Relaxed surfaces of AlTaO4 (Pbcn)

Miller indices refer to the conventional cell with roughly a = 4.5 Å, b = 11.3 Å, c = 4.8 Å. A slab's termination, or an adsorbate's site, needn't be the most stable one. Unless it was free, the lattice is the bulk crystal's, which may come from another functional.

A (001) slab (12 Al, 48 O and 12 Ta atoms), relaxed in r2SCAN:
72
Lattice="4.4727 0 0 0 11.2865 0 0 0 28.4434" pbc="T T F"
O 2.726 3.4 7.317
O 3.983 9.044 7.317
O 3.359 0.54 7.448
O 3.35 6.183 7.448
Ta 2.409 1.849 8.315
Al 2.322 4.877 8.264
Ta 4.3 7.492 8.315
Al 4.387 10.52 8.264
O 0.976 0.636 8.943
O 1.26 6.279 8.943
O 1.097 3.554 9.098
O 1.139 9.198 9.098
O 3.259 4.958 9.842
O 3.45 10.602 9.842
O 3.445 2.075 9.866
O 3.264 7.718 9.866
Al 0.029 0.711 10.616
Al 2.208 6.354 10.616
Ta 0.056 3.758 10.668
Ta 2.181 9.402 10.668
O 1.001 2.101 11.428
O 1.235 7.744 11.428
O 1.19 5.03 11.482
O 1.047 10.673 11.482
O 3.429 0.64 12.193
O 3.212 3.512 12.24
O 3.28 6.284 12.193
O 3.497 9.155 12.24
Ta 2.262 1.895 13.03
Al 2.241 4.911 13.042
Ta 4.447 7.538 13.03
Al 4.468 10.554 13.042
O 1.197 3.539 13.829
O 1.039 9.183 13.829
O 1.034 0.655 13.851
O 1.202 6.298 13.851
O 3.433 2.104 14.615
O 3.27 4.989 14.593
O 3.276 7.747 14.615
O 3.439 10.632 14.593
Al 0.005 0.732 15.402
Ta 0.025 3.748 15.414
Al 2.232 6.376 15.402
Ta 2.211 9.392 15.414
O 0.976 2.132 16.203
O 1.26 7.775 16.203
O 1.192 5.003 16.25
O 1.044 10.646 16.25
O 3.426 0.613 16.962
O 3.238 3.542 17.015
O 3.283 6.256 16.962
O 3.471 9.185 17.015
Ta 2.292 1.885 17.776
Al 2.265 4.932 17.827
Ta 4.417 7.528 17.776
Al 4.444 10.576 17.827
O 1.023 0.685 18.601
O 1.208 3.568 18.578
O 1.214 6.328 18.601
O 1.028 9.211 18.578
O 3.334 2.089 19.346
O 3.376 7.732 19.346
O 3.212 5.007 19.501
O 3.497 10.65 19.501
Ta 0.173 3.795 20.129
Ta 2.064 9.438 20.129
Al 0.086 0.767 20.18
Al 2.15 6.41 20.18
O 1.122 5.104 20.996
O 1.114 10.747 20.996
O 0.49 2.243 21.126
O 1.747 7.886 21.126

A (010) slab (4 Al, 16 O and 4 Ta atoms), relaxed in r2SCAN:
24
Lattice="4.4727 0 0 0 4.759 0 0 0 24.8917" pbc="T T F"
O 3.418 2.503 7.388
O 1.054 4.636 7.388
Al 2.236 1.19 7.759
Ta 0 3.569 8.557
O 3.201 0.289 8.938
O 1.272 2.091 8.938
O 3.478 2.725 10.303
O 0.995 4.413 10.303
Ta 2.236 1.19 10.62
Al 0 3.569 11.649
O 3.428 0.356 11.832
O 1.045 2.024 11.832
O 3.428 2.735 13.06
O 1.045 4.403 13.06
Al 0 1.19 13.243
Ta 2.236 3.569 14.272
O 3.478 0.346 14.588
O 0.995 2.034 14.588
O 3.201 2.668 15.953
O 1.272 4.47 15.953
Ta 0 1.19 16.335
Al 2.236 3.569 17.133
O 3.418 0.123 17.503
O 1.054 2.256 17.503

A (110) slab (12 Al, 48 O and 12 Ta atoms), relaxed in r2SCAN:
72
Lattice="4.759 0 0 0 12.1405 0 0 0 27.051" pbc="T T F"
O 1.027 3.957 7.168
O 1.352 10.027 7.168
O 1.698 0.675 7.77
O 0.682 6.745 7.77
Al 1.157 2.343 7.916
Al 1.223 8.414 7.916
O 4.303 2.037 8.515
O 2.835 8.107 8.515
Ta 1.011 5.127 8.656
Ta 1.368 11.198 8.656
O 1.977 3.24 9.239
O 0.403 9.31 9.239
O 4.27 4.555 9.627
O 2.868 10.626 9.627
Ta 3.553 2.532 10.114
Ta 3.586 8.602 10.114
O 2.025 5.851 10.184
O 0.355 11.921 10.184
O 2.716 0.923 10.669
O 4.422 6.993 10.669
Al 3.536 5.385 11.169
Al 3.602 11.455 11.169
O 0.386 2.346 11.313
O 1.994 8.417 11.313
Al 1.186 0.661 11.697
O 2.802 3.752 11.667
Al 1.194 6.731 11.697
O 4.337 9.822 11.667
O 0.368 5.062 12.142
O 2.011 11.133 12.142
O 4.394 0.219 12.63
O 2.745 6.289 12.63
Ta 1.21 3.479 12.83
Ta 1.169 9.549 12.83
O 2.012 1.585 13.133
O 0.367 7.655 13.133
O 4.392 2.838 13.918
O 2.747 8.908 13.918
Ta 3.59 0.943 14.221
Ta 3.549 7.013 14.221
O 2.014 4.204 14.421
O 0.365 10.274 14.421
O 4.391 5.43 14.909
O 2.748 11.501 14.909
O 0.422 0.671 15.384
Al 3.565 3.761 15.354
O 1.957 6.741 15.384
Al 3.573 9.832 15.354
O 2.765 2.076 15.738
O 4.373 8.146 15.738
Al 1.223 5.108 15.882
Al 1.157 11.178 15.882
O 0.337 3.499 16.382
O 2.043 9.57 16.382
Ta 1.173 1.89 16.937
O 2.734 4.641 16.867
Ta 1.206 7.961 16.937
O 4.404 10.712 16.867
O 0.489 5.937 17.424
O 1.891 12.008 17.424
O 4.356 1.182 17.812
O 2.782 7.253 17.812
Ta 3.748 5.365 18.395
Ta 3.391 11.436 18.395
O 1.924 2.386 18.536
O 0.456 8.456 18.536
Al 3.536 2.079 19.135
Al 3.602 8.149 19.135
O 4.077 3.747 19.281
O 3.061 9.817 19.281
O 3.407 0.465 19.883
O 3.732 6.535 19.883

A (111) slab (16 Al, 64 O and 16 Ta atoms), relaxed in r2SCAN:
96
Lattice="6.5309 0 0 3.0631 11.7477 0 0 0 28.2557" pbc="T T F"
O 2.161 7.614 7.284
O 4.078 3.121 8.094
O 8.76 10.251 8.377
O 2.031 1.587 8.498
O 4.416 5.984 8.463
Ta 8.586 8.441 8.792
Al 3.814 1.549 8.913
O 6.488 8.644 8.861
O 5.711 1.273 9.008
Al 5.207 7.383 9.097
Ta 0.674 2.48 9.343
O 1.887 4.192 9.292
O 4.095 8.706 9.337
Ta 3.919 4.431 9.369
O 6.766 11.502 9.475
O 5.998 4.127 9.63
Al 8.698 11.279 9.819
Ta 5.472 10.13 9.857
Al 7.244 5.368 10.136
O 1.935 6.749 10.084
O 4.018 11.287 10.252
O 3.789 2.394 10.534
O 5.917 6.694 10.584
O 8.483 9.717 10.919
O 0.992 2.135 11.139
O 3.752 5.084 11.309
O 5.809 9.442 11.53
O 5.533 0.509 11.591
O 7.642 4.923 11.827
Al 2.476 6.361 11.823
Al 0.832 0.454 12.001
O 3.723 7.759 12.123
O 2.714 0.291 12.208
Ta 4.127 1.62 12.23
Ta 5.697 7.423 12.418
O 7.68 7.606 12.509
O 5.435 3.206 12.586
Ta 8.894 9.27 12.674
O 3.821 10.526 12.847
O 2.867 3.119 12.976
Ta 0.888 3.351 12.968
Al 4.15 4.493 13.014
Al 5.651 10.395 13.186
O 5.468 5.837 13.358
O 7.51 10.363 13.468
O 0.762 1.461 13.58
O 2.848 5.768 13.622
O 5.569 8.672 13.955
O 4.429 1.267 14.301
O 7.151 4.172 14.634
O 2.706 8.479 14.675
O 5.552 11.324 14.788
O 4.531 4.102 14.897
Al 7.411 11.292 15.069
Al 5.848 5.446 15.242
Ta 2.58 6.588 15.288
O 7.132 6.82 15.28
O 9.241 11.161 15.408
Ta 1.105 0.669 15.582
O 2.318 2.333 15.746
O 4.563 6.733 15.669
Ta 4.302 2.516 15.837
Ta 5.872 8.319 16.026
O 7.285 9.648 16.048
O 6.275 2.18 16.133
Al 2.636 9.485 16.254
Al 0.992 3.578 16.433
O 2.356 5.017 16.429
O 4.189 0.498 16.726
O 4.466 9.43 16.665
O 6.247 4.856 16.946
O 2.476 7.804 17.116
O 1.515 0.223 17.337
O 4.081 3.246 17.672
O 6.21 7.545 17.721
O 9.044 10.4 18.004
Al 2.755 4.572 18.12
O 1.533 3.191 18.172
Al 4.364 10.408 18.436
Ta 7.59 11.557 18.399
O 4 5.813 18.625
O 6.296 10.185 18.781
O 5.904 1.233 18.919
Ta 6.08 5.508 18.887
Ta 2.794 7.459 18.913
O 1.581 5.747 18.964
Al 4.792 2.557 19.159
O 4.287 8.666 19.248
Al 6.185 8.39 19.343
O 3.511 1.295 19.395
Ta 1.412 1.498 19.464
O 5.582 3.956 19.793
O 7.968 8.352 19.757
O 4.301 11.436 19.879
O 5.921 6.819 20.161
O 1.307 2.326 20.972
